Relaxed structures: Pm-3m Ti3InN(100) on Pm-3m BaMoO3(100)

1 cell of Ti3InN(100) on 1 of BaMoO3(100), with [001] along [010]; the film is strained by −3.6% and −3.6% in the plane and +4.6% along its normal. The learned potential PET-MAD placed the film on the substrate, for up to three pairs of terminations. DFT then relaxed up to 6 Å on each side of the interface, with the rest of the substrate held and the rest of the film rigid, and the same atoms of each slab alone.

The interface (3 Ba, 3 In, 3 Mo, 3 N, 9 O and 9 Ti atoms), relaxed in r2SCAN+rVV10:
30
Lattice="4.0299 0 0 0 4.0299 0 0 0 38.4" pbc="T T F"
O 2.015 2.011 7.605
Ba 0.002 4.027 7.687
O 0.001 2.013 9.598
Mo 2.015 2.013 9.615
O 2.018 4.027 9.597
O 2.017 2.016 11.65
Ba 4.027 4.026 11.653
O 4.029 2.014 13.645
O 2.014 4.029 13.644
Mo 2.014 2.014 13.66
O 2.013 2.014 15.629
Ba 4.029 0.001 15.762
O 2.014 0.001 17.704
O 4.029 2.018 17.704
Mo 2.014 2.017 17.851
Ti 2.013 0.002 19.665
Ti 4.028 2.017 19.665
N 4.028 0.002 20.036
In 2.013 2.017 22.029
Ti 4.028 0.002 22.088
Ti 2.013 0.003 24.223
N 4.027 0.002 24.231
Ti 4.027 2.017 24.223
Ti 4.027 0.002 26.389
In 2.011 2.018 26.383
N 4.021 0 28.495
Ti 2.006 0.001 28.604
Ti 4.024 2.016 28.601
Ti 4.02 0.002 30.602
In 2.006 2.014 30.863

The strained slab of Pm-3m Ti3InN(100) alone (3 In, 3 N and 9 Ti atoms), relaxed in r2SCAN+rVV10:
15
Lattice="4.0299 0 0 0 4.0299 0 0 0 25.6" pbc="T T F"
N 4.023 0.004 7.207
Ti 2.008 0.004 7.452
Ti 4.023 2.019 7.452
Ti 4.024 0.004 9.543
In 2.008 2.019 9.547
Ti 2.009 0.004 11.74
N 4.024 0.004 11.722
Ti 4.024 2.019 11.74
Ti 4.025 0.002 13.908
In 2.009 2.019 13.902
N 4.019 0.001 16.014
Ti 2.004 0.001 16.123
Ti 4.022 2.017 16.12
Ti 4.018 0.003 18.12
In 2.003 2.015 18.381
